Relaxed structures: TaWS3Se

In a sheet of TaWS3Se, one S atom in 18 (site 1 of 3) was replaced by N, P or Cl. All runs used one cell of 36 atoms, in which the atoms and the in-plane lattice relaxed.

A sheet of TaWS3Se, relaxed in r2SCAN:
36
Lattice="9.9081 5.7275 0 -9.9081 5.7275 0 0 0 16.302" pbc="T T F"
S -8.257 4.78 6.526
S -4.954 4.78 6.526
S -1.651 4.78 6.526
S 1.651 4.78 6.526
S 4.954 4.78 6.526
S 8.257 4.78 6.526
S -3.303 1.962 6.608
S 0 1.962 6.608
S 3.303 1.962 6.608
S -3.303 7.689 6.608
S 0 7.689 6.608
S 3.303 7.689 6.608
W -4.954 2.934 8.095
W -1.651 2.934 8.095
W 1.651 2.934 8.095
W 4.954 2.934 8.095
Ta -6.605 5.706 8.078
Ta -3.303 5.706 8.078
Ta 0 5.706 8.078
Ta 3.303 5.706 8.078
Ta 6.605 5.706 8.078
W -1.651 8.661 8.095
W 1.651 8.661 8.095
Ta 0 11.433 8.078
S -8.257 4.788 9.631
S -4.954 4.788 9.631
S -1.651 4.788 9.631
S 1.651 4.788 9.631
S 4.954 4.788 9.631
S 8.257 4.788 9.631
Se -3.303 1.959 9.773
Se 0 1.959 9.773
Se 3.303 1.959 9.773
Se -3.303 7.687 9.773
Se 0 7.687 9.773
Se 3.303 7.687 9.773

N substituting for S (site 1 of 3) in a sheet of TaWS3Se, 1 in 18, relaxed in r2SCAN:
36
Lattice="9.8632 5.6986 0 -9.8632 5.6986 0 0 0 16.302" pbc="T T F"
S -4.926 4.744 6.483
S -1.624 4.713 6.512
S 1.624 4.713 6.512
S 4.926 4.744 6.483
S -8.244 4.798 6.505
S 8.244 4.798 6.505
S -3.229 1.95 6.595
S 3.229 1.95 6.595
S -3.282 7.648 6.555
S 3.282 7.648 6.555
S 0 7.652 6.578
N 0 1.939 7.241
Ta -6.571 5.67 8.048
Ta -3.29 5.687 8.041
Ta 3.29 5.687 8.041
Ta 6.571 5.67 8.048
Ta 0 0.085 8.089
W -4.941 2.906 8.057
W -1.529 2.881 8.111
W 1.529 2.881 8.111
W 4.941 2.906 8.057
Ta 0 5.672 8.067
W -1.655 8.624 8.059
W 1.655 8.624 8.059
S -8.218 4.77 9.61
S -4.924 4.751 9.6
S -1.652 4.767 9.621
S 1.652 4.767 9.621
S 4.924 4.751 9.6
S 8.218 4.77 9.61
Se -3.28 1.949 9.737
Se 3.28 1.949 9.737
Se -3.286 7.645 9.746
Se 3.286 7.645 9.746
Se 0 7.669 9.741
Se 0 1.963 9.989

N substituting for S (site 1 of 3) in a sheet of TaWS3Se, 1 in 18, relaxed in PBEsol:
36
Lattice="9.7469 5.634 0 -9.7469 5.634 0 0 0 16.302" pbc="T T F"
S -8.141 4.734 6.503
S -4.869 4.688 6.484
S -1.602 4.662 6.508
S 1.602 4.662 6.508
S 4.869 4.688 6.484
S 8.141 4.734 6.503
S -3.247 7.563 6.546
S 3.247 7.563 6.546
S -3.201 1.932 6.581
S 3.201 1.932 6.581
S 0 7.572 6.557
N 0 1.934 7.235
Ta -3.243 5.628 8.043
Ta 3.243 5.628 8.043
Ta 0 0.082 8.078
W -1.537 2.842 8.105
W 1.537 2.842 8.105
W -4.881 2.867 8.06
W 4.881 2.867 8.06
Ta -6.49 5.618 8.051
Ta 0 5.634 8.061
Ta 6.49 5.618 8.051
W -1.633 8.515 8.059
W 1.633 8.515 8.059
S -8.123 4.712 9.611
S -4.864 4.696 9.609
S -1.626 4.71 9.624
S 1.626 4.71 9.624
S 4.864 4.696 9.609
S 8.123 4.712 9.611
Se -3.245 1.925 9.757
Se 3.245 1.925 9.757
Se -3.247 7.556 9.759
Se 0 7.582 9.759
Se 3.247 7.556 9.759
Se 0 1.939 9.974

P substituting for S (site 1 of 3) in a sheet of TaWS3Se, 1 in 18, relaxed in r2SCAN:
36
Lattice="9.9158 5.739 0 -9.9158 5.739 0 0 0 16.302" pbc="T T F"
S -4.957 4.783 6.518
S -1.661 4.825 6.525
S 1.661 4.825 6.525
S 4.957 4.783 6.518
S -1.671 10.506 6.516
S 1.671 10.506 6.516
S -3.311 1.954 6.606
S 3.311 1.954 6.606
S -3.309 7.7 6.609
S 0 7.703 6.615
S 3.309 7.7 6.609
P 0 1.963 6.669
W -4.962 2.942 8.094
W 4.962 2.942 8.094
W -1.657 2.972 8.079
W 1.657 2.972 8.079
Ta -6.604 5.71 8.068
Ta -3.326 5.724 8.085
Ta 0 5.708 8.086
Ta 3.326 5.724 8.085
Ta 6.604 5.71 8.068
W -1.658 8.67 8.097
W 1.658 8.67 8.097
Ta 0 11.419 8.057
S -8.254 4.796 9.632
S -4.967 4.793 9.639
S -1.654 4.815 9.643
S 1.654 4.815 9.643
S 4.967 4.793 9.639
S 8.254 4.796 9.632
Se -3.301 1.955 9.76
Se 0 1.96 9.762
Se 3.301 1.955 9.76
Se -3.309 7.702 9.778
Se 0 7.715 9.774
Se 3.309 7.702 9.778

P substituting for S (site 1 of 3) in a sheet of TaWS3Se, 1 in 18, relaxed in PBEsol:
36
Lattice="9.7992 5.6709 0 -9.7992 5.6709 0 0 0 16.302" pbc="T T F"
S -4.903 4.727 6.519
S 4.903 4.727 6.519
S -1.641 4.765 6.521
S 1.641 4.765 6.521
S -1.651 10.376 6.514
S 1.651 10.376 6.514
S -3.282 1.937 6.591
S 3.282 1.937 6.591
S -3.27 7.612 6.596
S 0 7.614 6.597
S 3.27 7.612 6.596
P 0 1.949 6.662
W -4.907 2.901 8.095
W -1.651 2.924 8.077
W 1.651 2.924 8.077
W 4.907 2.901 8.095
Ta -6.533 5.658 8.07
Ta -3.285 5.665 8.085
Ta 0 5.66 8.082
Ta 3.285 5.665 8.085
Ta 6.533 5.658 8.07
W -1.638 8.556 8.095
W 1.638 8.556 8.095
Ta 0 11.286 8.058
S -8.16 4.733 9.639
S -4.912 4.737 9.642
S 4.912 4.737 9.642
S 8.16 4.733 9.639
S -1.634 4.752 9.643
S 1.634 4.752 9.643
Se -3.269 1.933 9.777
Se 0 1.936 9.765
Se 3.269 1.933 9.777
Se -3.268 7.61 9.791
Se 0 7.619 9.788
Se 3.268 7.61 9.791

Cl substituting for S (site 1 of 3) in a sheet of TaWS3Se, 1 in 18, relaxed in r2SCAN:
36
Lattice="9.9081 5.7219 0 -9.9081 5.7219 0 0 0 16.302" pbc="T T F"
Cl 0 1.949 6.513
S -8.262 4.772 6.532
S -4.971 4.787 6.537
S -1.657 4.77 6.529
S 1.657 4.77 6.529
S 4.971 4.787 6.537
S 8.262 4.772 6.532
S -3.324 1.966 6.603
S 3.324 1.966 6.603
S -3.299 7.685 6.611
S 0 7.675 6.613
S 3.299 7.685 6.611
W -4.961 2.935 8.096
W -1.69 2.926 8.093
W 1.69 2.926 8.093
W 4.961 2.935 8.096
Ta -6.63 5.721 8.089
Ta -3.312 5.705 8.079
Ta 0 5.685 8.08
Ta 3.312 5.705 8.079
Ta 6.63 5.721 8.089
W -1.647 8.646 8.099
W 1.647 8.646 8.099
Ta 0 11.406 8.094
S -8.27 4.778 9.643
S -4.963 4.791 9.63
S -1.66 4.765 9.628
S 1.66 4.765 9.628
S 4.963 4.791 9.63
S 8.27 4.778 9.643
Se 0 1.953 9.725
Se -3.309 1.971 9.785
Se 3.309 1.971 9.785
Se -3.301 7.679 9.778
Se 0 7.669 9.777
Se 3.301 7.679 9.778

Cl substituting for S (site 1 of 3) in a sheet of TaWS3Se, 1 in 18, relaxed in PBEsol:
36
Lattice="9.7863 5.6518 0 -9.7863 5.6518 0 0 0 16.302" pbc="T T F"
Cl 0 1.929 6.53
S -8.158 4.713 6.525
S -4.908 4.723 6.529
S -1.636 4.712 6.522
S 1.636 4.712 6.522
S 4.908 4.723 6.529
S 8.158 4.713 6.525
S -3.279 1.941 6.588
S 3.279 1.941 6.588
S -3.257 7.593 6.597
S 0 7.583 6.598
S 3.257 7.593 6.597
W -4.898 2.894 8.093
W -1.663 2.889 8.093
W 1.663 2.889 8.093
W 4.898 2.894 8.093
Ta -3.271 5.641 8.078
Ta 0 5.623 8.08
Ta 3.271 5.641 8.078
Ta -6.543 5.656 8.089
Ta 6.543 5.656 8.089
W -1.625 8.537 8.096
W 1.625 8.537 8.096
Ta 0 11.275 8.093
S -8.166 4.719 9.649
S -4.899 4.727 9.638
S -1.639 4.708 9.635
S 1.639 4.708 9.635
S 4.899 4.727 9.638
S 8.166 4.719 9.649
Se 0 1.931 9.748
Se -3.266 1.944 9.795
Se 3.266 1.944 9.795
Se -3.26 7.584 9.786
Se 0 7.576 9.787
Se 3.26 7.584 9.786
